Relaxed point defects in Pb2Cd3O7 (Cmc21)

Each is one defect in a periodic cell, named by the atoms that it adds and removes. Nearby atoms may have rearranged, and its site needn't be the most stable one. Unless it was free, the lattice is the bulk crystal's, which may come from another functional.

Na in place of one Cd atom (Cd23NaO56Pb16, charge -1), relaxed in r2SCAN:
96
Lattice="0 0 11.6163 9.9586 2.8404 5.8081 0 11.3617 5.8081" pbc="T T T"
Na 0.108 1.395 2.64
Cd 4.003 1.467 3.266
O 0.048 3.588 3.376
O 2.755 3.083 4.573
O 5.917 3.596 5.358
O 4.064 6.402 5.355
Cd 0.088 9.994 5.524
Pb 2.045 1.395 5.806
Pb 7.945 4.246 5.792
Pb 2.063 7.093 5.775
Cd 3.941 4.273 6.085
O 0.052 7.842 6.238
O 1.63 5.165 6.68
O 1.406 11.021 6.991
O 7.206 5.441 7.474
O 2.786 8.262 7.477
O 2.653 2.479 7.553
O 5.907 2.09 8.249
O 4.082 4.945 8.256
O 5.952 7.859 8.318
O 4.032 10.721 8.317
Cd 0.099 1.386 8.45
Pb 2.061 4.288 8.673
Pb 7.946 7.103 8.724
Pb 2.046 9.958 8.726
Cd 6.04 4.222 8.989
Cd 3.974 7.082 9
Cd 3.984 1.467 9.081
O 0.041 3.551 9.108
Cd 5.947 9.967 9.082
O 8.282 3.363 9.603
O 1.638 6.214 9.577
O 8.63 8.822 9.962
O 1.301 11.562 10.015
O 2.73 3.095 10.375
O 7.188 11.632 10.386
O 7.364 6.081 10.51
O 2.708 8.872 10.455
O 5.875 3.603 11.174
O 4.056 6.398 11.16
O 5.953 9.168 11.213
O 4.046 12.019 11.21
Cd 0.081 10.019 11.331
Cd 9.863 7.142 11.352
Pb 2.027 1.409 11.647
Pb 7.914 4.234 11.573
Pb 2.054 7.096 11.575
Pb 7.919 9.957 11.625
Cd 3.913 4.272 11.914
Cd 6.005 12.825 11.899
Cd 5.964 7.06 11.981
O 0.049 7.862 12.041
Cd 4.034 9.911 11.976
O 9.921 4.981 12.064
O 1.624 5.178 12.492
O 8.32 13.659 12.476
O 8.644 8.272 12.875
O 1.303 11.102 12.898
O 7.208 5.43 13.286
O 2.783 8.273 13.274
O 2.684 2.502 13.361
O 7.337 10.982 13.406
O 5.919 2.106 14.059
O 4.064 4.942 14.088
O 5.925 7.881 14.115
O 4.02 10.725 14.101
Cd 9.875 9.886 14.233
Pb 2.035 4.281 14.496
Pb 7.906 7.116 14.531
Pb 2.054 9.94 14.529
Pb 7.931 12.82 14.496
Cd 6.036 4.235 14.804
Cd 3.96 7.074 14.806
Cd 5.933 9.995 14.894
O 9.927 12.031 14.944
O 8.334 3.364 15.391
O 1.654 6.238 15.385
O 8.652 8.79 15.78
O 1.331 11.62 15.767
O 7.191 11.622 16.195
O 7.344 6.069 16.299
O 2.702 8.884 16.267
O 5.944 9.178 17.022
O 4.034 12.037 17.02
Cd 9.879 7.155 17.128
Pb 7.918 9.954 17.433
Cd 5.998 12.832 17.697
O 9.933 5.013 17.783
Cd 5.97 7.069 17.797
Cd 4.011 9.931 17.798
O 8.308 13.659 18.293
O 8.656 8.274 18.673
O 7.336 10.972 19.216
Cd 9.878 9.885 20.04
Pb 7.924 12.796 20.296
O 9.928 12.037 20.768

Na in place of one Cd atom (Cd23NaO56Pb16, charge +1), loosely relaxed in r2SCAN:
96
Lattice="0 0 11.6163 9.9586 2.8404 5.8081 0 11.3617 5.8081" pbc="T T T"
Na 0.001 1.52 2.379
Cd 4.017 1.477 3.23
O 1.521 6.091 3.942
O 0.775 0.329 4.126
O 2.674 3.113 4.622
O 5.915 3.487 5.412
O 4.054 6.372 5.357
Cd 0.021 10.039 5.445
Pb 7.915 4.245 5.821
Pb 2.058 7.114 5.774
Pb 1.985 1.461 5.871
Cd 3.971 4.269 6.107
O 0.014 2.257 6.395
O 8.536 2.437 6.894
O 1.456 5.336 6.893
O 1.5 10.946 6.859
O 2.798 2.546 7.544
O 2.76 8.207 7.496
O 7.31 5.326 7.57
O 4.049 5.021 8.243
O 6.03 2.176 8.335
O 5.935 7.816 8.284
O 3.93 10.696 8.371
Pb 2.084 4.26 8.707
Pb 7.938 7.108 8.699
Pb 1.95 9.877 8.653
Cd 5.952 4.318 9.027
Cd 3.981 7.113 9.031
Cd 5.928 9.942 9.025
Cd 4.052 1.449 9.083
O 0.008 3.57 9.114
O 0.001 9.037 9.129
O 9.957 6.434 9.193
O 1.475 6.048 9.782
O 8.487 8.927 9.78
O 9.209 3.158 9.946
O 2.821 3.15 10.422
O 7.302 5.962 10.443
O 2.611 8.87 10.438
O 7.133 11.677 10.411
O 6.08 3.506 11.106
O 3.905 12.034 11.129
O 4.066 6.348 11.157
O 5.886 9.195 11.16
Cd 9.948 7.242 11.3
Pb 2.046 1.436 11.602
Pb 2.069 7.059 11.601
Pb 7.876 9.96 11.577
Pb 7.997 4.296 11.669
O 0.006 2.198 11.835
Cd 4.074 4.227 11.944
Cd 5.995 7.098 11.931
Cd 3.951 9.925 11.925
O 9.943 10.704 12.009
Cd 5.894 12.751 11.984
O 8.513 2.487 12.722
O 1.465 5.278 12.666
O 8.483 8.184 12.709
O 1.479 10.98 12.676
O 2.739 8.22 13.3
O 7.164 11.044 13.301
O 2.666 2.483 13.366
O 7.215 5.376 13.354
O 5.914 2.206 14.052
O 4.031 4.94 14.067
O 5.894 7.817 14.075
Cd 9.952 9.723 14.126
O 4.051 10.725 14.058
Cd 0.015 7.041 14.237
Cd 9.937 4.227 14.343
Pb 8.002 12.707 14.441
Pb 2.018 4.248 14.488
Pb 7.879 7.101 14.517
Pb 2.073 9.956 14.498
Cd 3.959 7.068 14.826
Cd 5.947 9.918 14.832
Cd 5.968 4.291 14.905
O 8.491 3.171 15.643
O 8.461 8.896 15.593
O 1.471 11.718 15.611
O 7.198 5.963 16.235
O 2.726 8.853 16.223
O 7.377 11.754 16.256
O 5.888 9.261 16.982
O 4.058 12.068 17.025
Cd 9.94 7.216 17.072
Cd 9.949 12.698 17.244
Pb 7.888 9.929 17.414
Cd 5.981 7.124 17.747
Cd 6.018 12.775 17.737
Cd 3.947 9.967 17.789
O 9.948 10.59 17.895
O 8.424 8.1 18.452
O 7.181 11.068 19.12
Pb 7.875 12.784 20.329
O 9.945 12.055 20.72

Na in place of one Cd atom (Cd23NaO56Pb16, charge +3), loosely relaxed in r2SCAN:
96
Lattice="0 0 11.6163 9.9586 2.8404 5.8081 0 11.3617 5.8081" pbc="T T T"
Cd 0.219 1.424 2.682
O 0.154 3.565 3.351
O 4.508 2.849 4.112
O 3.161 3.142 4.585
O 5.435 3.299 5.124
O 4.088 6.513 5.403
Cd 0.18 9.959 5.597
Pb 2.044 7.086 5.803
Pb 2.167 1.237 5.931
O 0.084 2.122 6.174
O 0.005 7.818 6.208
Cd 3.973 4.476 6.336
O 1.7 5.105 6.698
O 1.277 11.171 7.134
O 7.175 5.38 7.329
O 2.747 2.49 7.55
O 2.35 7.894 7.804
O 5.947 2.175 8.208
O 6.001 7.856 8.245
O 3.983 10.346 8.206
Cd 0.003 1.326 8.408
Cd 0.032 7.03 8.422
O 4.075 4.935 8.462
Pb 2.021 4.23 8.701
Pb 7.977 7.09 8.652
Pb 1.998 9.854 8.704
Cd 6.115 4.262 9.005
Cd 4.077 7.101 8.953
Cd 5.946 9.945 9.046
Na 3.702 12.369 9.01
Cd 4.063 1.476 9.08
O 8.405 3.357 9.535
O 1.389 5.941 9.858
O 8.685 8.787 9.872
O 1.428 11.635 9.98
O 7.146 11.603 10.225
O 7.316 5.977 10.333
O 2.745 3.103 10.408
O 2.394 9.03 10.669
O 4.06 6.543 11.106
O 5.978 3.574 11.24
O 5.999 9.136 11.169
Cd 0.031 4.463 11.25
Cd 9.935 7.143 11.315
Cd 0.138 9.991 11.314
O 4.055 11.797 11.286
Pb 8.032 4.242 11.504
Pb 2.054 1.439 11.64
Pb 2.05 7.146 11.584
Pb 7.961 9.919 11.552
Cd 3.982 4.387 11.724
Cd 6.046 7.031 11.908
Cd 5.979 12.618 11.918
O 0.025 2.295 12.043
Cd 4.091 9.74 12.084
O 8.252 13.697 12.297
O 1.562 5.343 12.628
O 8.708 8.269 12.803
O 1.219 11.083 12.99
O 7.373 5.49 13.149
O 7.233 11.069 13.216
O 2.649 2.454 13.427
O 2.769 8.249 13.387
O 4.172 4.992 13.894
O 5.958 7.823 14.063
Cd 0.103 6.896 14.188
O 4.024 10.698 14.215
Pb 2.173 4.281 14.392
Pb 7.934 12.811 14.392
Pb 7.968 7.152 14.476
Cd 6.119 4.447 14.646
Pb 2.072 9.946 14.61
Cd 4.016 7.047 14.822
Cd 6.033 9.951 14.792
O 9.956 6.288 14.931
O 9.876 12.051 14.914
O 0.049 9.064 14.98
O 8.061 3.307 15.247
O 1.761 6.123 15.461
O 8.561 8.836 15.68
O 1.197 11.627 15.831
O 7.2 5.87 16.133
O 7.213 11.604 16.06
O 2.486 9.025 16.53
O 5.992 9.172 16.939
O 4.051 12.091 17.04
Pb 8.105 4.294 17.318
Pb 7.911 9.996 17.4
Cd 6.081 12.808 17.541
Cd 6.087 7.101 17.709
Cd 4.122 9.97 17.687
O 9.904 10.709 17.912
O 8.287 13.649 18.312
O 8.593 8.238 18.573
O 6.973 11.233 19.024
Pb 8.113 12.648 20.243

Na in place of one Cd atom (Cd23NaO56Pb16, atomic moments summing to 0.9 μB), loosely relaxed in r2SCAN:
96
Lattice="0 0 11.6163 9.9586 2.8404 5.8081 0 11.3617 5.8081" pbc="T T T"
Na 3.951 1.345 3.168
O 1.583 0.497 3.818
O 1.297 5.951 4.171
O 2.472 3.334 4.803
O 5.936 3.465 5.37
O 4.026 6.335 5.426
Cd 0.145 4.273 5.536
Pb 2.086 1.402 5.762
Pb 7.915 4.275 5.803
Pb 2.034 7.083 5.834
O 0.041 2.126 6.249
Cd 4.033 4.22 6.193
O 1.624 10.848 6.69
O 8.619 2.591 7.06
O 1.279 5.418 7.096
O 2.768 2.576 7.512
O 7.221 5.333 7.523
O 2.449 8.045 7.694
O 4.08 10.54 8.198
O 5.911 2.213 8.285
O 4.006 5.042 8.312
O 5.896 7.797 8.25
Cd 9.88 4.195 8.436
Cd 0.156 7.103 8.464
Pb 2.035 4.259 8.727
Pb 7.895 7.116 8.667
Pb 2.081 9.98 8.687
Cd 3.961 1.372 8.992
Cd 6.021 9.935 8.998
Cd 5.928 4.302 9.088
O 9.877 6.357 9.13
Cd 3.991 7.155 9.09
O 0.025 9.256 9.155
O 8.286 9.073 9.535
O 1.66 0.531 9.614
O 8.6 3.123 9.952
O 1.291 5.919 10.013
O 7.141 5.9 10.347
O 2.743 8.781 10.421
O 2.57 3.265 10.533
O 7.33 11.727 10.465
O 5.932 3.458 11.209
O 4.029 6.316 11.219
O 5.888 9.251 11.162
O 4.051 12.078 11.195
Cd 0.122 4.306 11.35
Cd 9.863 12.828 11.36
Pb 2.044 1.423 11.615
Pb 7.923 4.26 11.63
Pb 2.049 7.089 11.648
Pb 7.913 9.9 11.579
Cd 5.996 7.115 11.896
Cd 3.938 9.973 11.926
Cd 4.016 4.209 12.008
O 9.892 10.67 12.038
Cd 5.961 12.731 11.961
O 0.013 2.162 12.067
O 8.306 7.944 12.429
O 1.634 10.853 12.539
O 8.662 2.573 12.856
O 1.285 5.447 12.913
O 2.738 2.613 13.29
O 7.25 5.32 13.347
O 7.176 11.137 13.254
O 2.626 8.137 13.422
O 5.974 2.211 14.097
O 4.005 5.037 14.136
O 5.914 7.786 14.055
O 4.081 10.598 14.104
Cd 9.926 4.186 14.227
Cd 0.096 7.063 14.251
Pb 2.035 4.246 14.536
Pb 7.924 7.119 14.468
Pb 2.054 9.961 14.512
Pb 7.901 12.793 14.53
Cd 6.056 9.913 14.789
Cd 5.93 4.285 14.875
O 9.895 6.344 14.947
Cd 4.007 7.143 14.91
O 0.042 9.214 14.968
O 8.329 9.077 15.342
O 8.67 3.114 15.777
O 7.148 5.916 16.146
O 2.751 8.778 16.234
O 7.258 11.72 16.261
O 5.902 9.243 16.952
O 4.064 12.145 16.969
Cd 9.919 12.858 17.135
Pb 7.92 9.913 17.37
Cd 6.005 7.122 17.705
Cd 3.958 10.009 17.665
Cd 5.983 12.74 17.827
O 9.905 10.69 17.851
O 8.306 7.972 18.256
O 7.18 11.129 19.064
Pb 7.935 12.8 20.338

Na in place of one Cd atom (Cd23NaO56Pb16, charge +2, atomic moments summing to 0.9 μB), loosely relaxed in r2SCAN:
96
Lattice="0 0 11.6163 9.9586 2.8404 5.8081 0 11.3617 5.8081" pbc="T T T"
Na 4.076 1.892 3.191
O 1.411 6 4.067
O 2.681 3.135 4.62
O 5.883 3.413 5.326
O 4.061 6.364 5.402
Cd 0.049 4.356 5.503
Cd 0.071 10.061 5.488
Pb 1.971 1.4 5.689
Pb 7.877 4.223 5.803
Pb 2.081 7.113 5.834
Cd 3.972 4.241 6.133
O 0.057 7.889 6.266
O 1.767 10.888 6.844
O 1.557 5.282 6.88
O 8.646 2.516 6.953
O 2.777 2.451 7.41
O 7.178 5.372 7.488
O 2.902 8.385 7.5
O 5.902 2.105 8.163
O 4.078 4.951 8.279
O 5.866 7.884 8.315
Cd 9.819 4.249 8.396
Pb 2.065 4.22 8.678
Pb 7.855 7.119 8.72
Pb 2.01 9.968 8.785
Cd 3.99 1.413 9.049
Cd 6.016 4.206 9.049
Cd 3.964 7.062 9.059
Cd 6.046 9.958 9.087
O 0.006 3.508 9.157
O 9.902 6.377 9.163
O 4.039 11.078 9.366
O 8.242 3.329 9.688
O 1.51 6.062 9.723
O 8.427 8.98 9.712
O 1.154 11.671 9.823
O 2.792 3.105 10.346
O 7.187 5.988 10.428
O 2.72 8.738 10.39
O 7.265 11.668 10.414
O 4.011 11.703 10.744
O 5.906 3.488 11.205
O 4.008 6.305 11.212
O 5.96 9.185 11.228
Cd 0.004 9.959 11.33
Pb 2.048 1.453 11.605
Pb 7.919 4.265 11.616
Pb 2.002 7.048 11.589
Pb 7.957 9.935 11.604
Cd 5.961 12.669 11.886
Cd 3.978 4.223 11.971
Cd 5.939 7.072 11.956
Cd 3.983 9.759 11.999
O 9.95 5.035 12.065
O 1.669 10.882 12.529
O 8.683 2.556 12.745
O 1.299 5.36 12.746
O 8.617 8.206 12.745
O 2.706 2.659 13.227
O 7.213 5.408 13.298
O 2.71 8.174 13.305
O 7.245 11.051 13.305
O 6.07 2.307 13.999
O 4.006 5.014 14.119
O 5.924 7.849 14.085
O 4.063 10.676 14.07
Cd 9.948 4.198 14.235
Cd 0.056 7.033 14.238
Cd 9.924 9.835 14.222
Pb 1.996 4.271 14.5
Pb 7.908 7.11 14.503
Pb 2.051 9.95 14.454
Pb 7.909 12.777 14.484
Cd 5.994 9.959 14.844
Cd 5.978 4.342 14.862
Cd 3.987 7.123 14.871
O 0.017 9.206 14.929
O 9.937 12.005 14.969
O 8.502 8.862 15.648
O 1.499 11.735 15.578
O 8.591 3.161 15.693
O 2.712 8.759 16.138
O 7.188 5.925 16.189
O 7.242 11.694 16.232
O 5.865 9.244 16.991
O 4.054 12.051 17.038
Cd 9.884 7.165 17.12
Pb 7.867 9.935 17.433
Cd 3.88 9.937 17.624
Cd 6.008 7.129 17.762
Cd 5.982 12.762 17.775
O 9.956 4.993 17.853
O 9.906 10.663 17.882
O 8.304 8.046 18.425
O 7.133 11.118 19.11
Pb 7.951 12.813 20.313

One Cd vacancy (Cd23O56Pb16), relaxed in r2SCAN:
95
Lattice="0 0 -11.6163 -9.9586 -2.8404 5.8081 9.9586 14.2021 -23.2325" pbc="T T T"
O 8.437 13.705 -33.789
Pb 8 12.72 -31.993
O 7.617 11.95 -30.044
O 4.042 12.086 -29.441
Cd 5.97 12.76 -28.71
O 1.608 10.812 -28.173
O 7.149 11.144 -27.385
O 3.928 10.728 -26.466
Pb 1.94 9.945 -26.191
Pb 7.878 12.818 -26.114
Cd 5.968 9.945 -25.846
O 2.704 8.751 -24.493
O 7.129 11.676 -24.448
O 5.857 9.208 -23.676
O 3.964 12.085 -23.713
Cd -0.126 9.827 -23.333
Cd 3.898 9.957 -22.988
O -0.035 7.725 -22.754
Cd 5.94 12.767 -22.829
O 1.622 10.838 -22.372
O 2.669 8.173 -21.521
O 7.164 11.056 -21.536
O 4.06 10.677 -20.819
Cd 0.098 7.029 -20.569
Pb 2.065 9.97 -20.375
Cd 5.947 9.829 -20.098
Cd 3.915 7.051 -20.006
O 0.012 9.215 -19.95
O -1.609 6.196 -19.419
O 1.464 5.998 -19.142
O 2.76 8.799 -18.685
O 5.869 9.339 -17.894
O 4.07 6.35 -17.839
Cd -0.04 9.978 -17.765
Cd 0.057 4.43 -17.708
Pb -2.098 7.104 -17.482
Pb 2.082 7.119 -17.424
Cd -3.972 4.258 -17.133
O -0.046 7.824 -17.052
Cd 3.902 9.979 -17.091
O -1.58 5.256 -16.453
O 1.376 5.429 -16.197
O 2.749 8.236 -15.732
O -4.101 4.891 -14.97
Cd 0.014 6.906 -14.888
Pb -2.078 4.257 -14.541
Pb 2.081 4.254 -14.496
Cd 4.013 7.164 -14.182
O 0.043 9.04 -14.155
O -0.021 3.572 -14.127
O -1.675 6.199 -13.616
O 1.309 5.929 -13.295
O -2.743 3.084 -12.836
O 4.052 6.278 -12.055
O -4.006 0.653 -11.995
Cd 0.027 4.357 -11.938
Pb 2.072 7.036 -11.62
Pb -2.075 7.094 -11.644
Pb -1.996 1.408 -11.511
O 0.021 2.213 -11.394
Cd -5.938 1.409 -11.282
Cd -3.95 4.309 -11.329
O -1.661 5.165 -10.749
O 1.324 5.372 -10.404
O -7.139 -0.248 -9.936
O -2.791 2.532 -9.891
O -4.025 5 -9.154
O -5.938 2.22 -9.139
O -3.971 -0.686 -9.021
Pb -2.011 4.253 -8.761
Pb 1.983 4.179 -8.741
Cd -5.991 -1.437 -8.364
Cd -4.038 1.463 -8.368
O -0.041 3.645 -8.172
O -0.572 0.216 -7.376
O -7.184 0.326 -6.966
O -2.715 3.101 -7.026
O -3.825 0.639 -6.284
Pb -7.956 -1.424 -5.779
Pb -1.912 1.493 -5.784
Cd -5.835 1.33 -5.439
O 0.059 2.287 -5.234
O -1.281 -0.181 -4.52
O -7.152 -0.308 -4.12
O -2.703 2.511 -4.073
O -4.013 -0.564 -3.362
O -5.964 2.106 -3.328
Cd -0.092 1.399 -3.052
Cd -5.889 -1.337 -2.563
Cd -4.007 1.513 -2.484
O -9.157 -2.325 -1.882
O -1.353 0.248 -1.632
O -7.269 0.286 -1.185
Pb -7.967 -1.393 0.025
O -8.331 -2.343 3.819
